Relaxed point defects in Bi6IrO12 (R-3)

Each is one defect in a periodic cell, named by the atoms that it adds and removes. Nearby atoms may have rearranged, and its site needn't be the most stable one. Unless it was free, the lattice is the bulk crystal's, which may come from another functional.

One Ir vacancy (Bi24Ir3O48, net moment 5 μB), relaxed in r2SCAN:
75
Lattice="-5.1719 -8.9581 0 10.3439 0 0 0 -23.8882 12.4389" pbc="T T T"
Bi 5.835 -5.66 0.029
Bi -1.731 -7.947 0.086
Bi 2.853 -2.667 0.148
Bi 6.979 -1.506 0.094
O 3.683 -5.087 0.847
O 7.614 -3.445 0.792
O -1.071 -9.763 0.926
O 2.865 -8.756 0.942
O 0.844 -2.401 0.946
O 6.673 -7.539 0.998
O -1.173 -7.319 2.158
O 1.525 -6.472 2.212
O 9.809 -4.609 2.239
O 1.175 -10.739 2.473
O -1.836 -11.822 2.57
O 5.85 -5.006 2.601
Bi -1.475 -13.961 3.027
Bi 2.311 -12.572 2.984
Bi 5.955 -11.394 3.137
Bi -0.796 -9.939 3.056
Bi 2.824 -8.731 3.083
Ir 5.139 -15.079 3.216
Bi 6.699 -7.362 3.171
O 3.921 -10.612 3.316
O 4.51 -7.398 3.3
O 7.062 -9.526 3.436
O -4.765 -16.676 4.244
O 3.542 -14.74 4.261
O 6.248 -13.897 4.296
O 1.639 -12.662 5.204
O -0.134 -10.54 5.223
O -1.069 -13.168 5.258
O -1.872 -17.748 5.707
O 1.205 -16.691 5.722
O 5.821 -10.967 5.678
Bi -1.513 -19.856 6.097
Bi 2.262 -18.55 6.053
Bi -0.777 -15.964 6.137
Ir 0.116 -12.111 6.249
Bi 5.923 -17.285 6.314
Bi 2.879 -14.687 6.351
Bi 6.619 -13.372 6.365
O 3.932 -16.576 6.703
O 7.038 -15.463 6.699
O 4.492 -13.306 6.707
O 6.539 -20.006 7.242
O -4.647 -22.601 7.32
O 3.766 -20.466 7.261
O 1.569 -18.526 8.105
O -1.121 -19.337 8.152
O 9.867 -16.528 8.178
O 0.624 -25.92 9.04
O -1.889 -23.782 9.005
O 1.17 -22.66 8.966
Ir 0.018 -18.142 9.204
Bi -1.551 -25.9 9.271
Bi 2.349 -24.463 9.261
O 3.811 -22.602 9.298
Bi -0.847 -21.876 9.291
Bi 2.882 -20.677 9.348
Bi 6.724 -19.281 9.431
Bi 5.851 -23.208 9.515
O 7.059 -21.428 9.853
O 4.559 -19.381 9.89
O 3.647 -26.764 10.179
O 6.323 -25.972 10.172
O 0.526 -19.66 10.195
O 4.408 -30.869 11.45
O -1.433 -25.841 11.432
O 2.437 -24.38 11.407
O -2.359 -30.051 11.573
O 1.588 -28.217 11.621
O 5.342 -22.708 11.722
Bi -0.606 -27.709 12.315
Bi 2.338 -30.516 12.373
